Crystal record: Al2BiPTe4 (P2/m)

Al2BiPTe4 was modelled from Tl2BiAsTe4 (P2/m; itself a constructed crystal) by replacing Tl by Al, then replacing As by P.

The geometry is from r2SCAN (our DFT code, 500 eV cutoff) under symmetry constraints. Single-point runs followed with the hybrid HSE06 (VASP). Values from PBEsol (our DFT code) follow a separate relaxation.

Computing times, on virtual CPUs of a shared AMD EPYC server
Method | k-points | One run
r2SCAN (our DFT code) | 6×10×6 | 2.6 min on 1 CPU
PBEsol (our DFT code) | 6×10×6 | 92 s on 1 CPU
HSE06 (VASP) | 6×8×6 | not given
One run is the wall time to compute the 8-atom cell from scratch, at fixed geometry with those k-points, plus any analysis of its bands, orbitals and charges, which differs between methods. HSE06 (VASP) takes its exact exchange from every second k-point along each axis.

A machine-learned potential finds that this structure, once disturbed, distorts and gains at least 70 meV per atom. The formation energy's elemental references include orthorhombic P. HSE06 tends to make a metal's bands too wide and its moments too large, so a GGA is often nearer to measurement. The density of states is a broadened average over interpolated bands, and can be 20% or more from the value at the Fermi level itself.

Formation energy (eV/atom): r2SCAN gives 0.026, PBEsol gives −0.006
Volume per atom (Å³): r2SCAN gives 26.83, PBEsol gives 25.98
Bulk modulus (GPa): PBEsol gives 55
Density of states at E_F (states/eV per atom): r2SCAN gives 0.41, HSE06 gives 0.32, PBEsol gives 0.44

It has no band gap in r2SCAN. It has none in HSE06 either. r2SCAN+SOC in our DFT code has no result, as it relaxes the parent to another structure. The hybrid HSE06 in our DFT code has no result, as it relaxes the parent to another structure.

At 0 K, r2SCAN finds it unstable, with imaginary vibration at the zone centre (down to 172i cm⁻¹). In r2SCAN it is unstable against its elements.

data_Al2BiPTe4
_symmetry_space_group_name_H-M 'P2/m'
_symmetry_Int_Tables_number 10
_cell_length_a 7.251
_cell_length_b 4.132
_cell_length_c 7.715
_cell_angle_alpha 90
_cell_angle_beta 111.77
_cell_angle_gamma 90
loop_
_atom_site_label
_atom_site_fract_x
_atom_site_fract_y
_atom_site_fract_z
P1 0.5 0 0.5
Te1 0.7583 0 0.2073
Te2 0.2804 0.5 0.2454
Al1 0 0 0
Al2 0.5 0.5 0
Bi1 0 0.5 0.5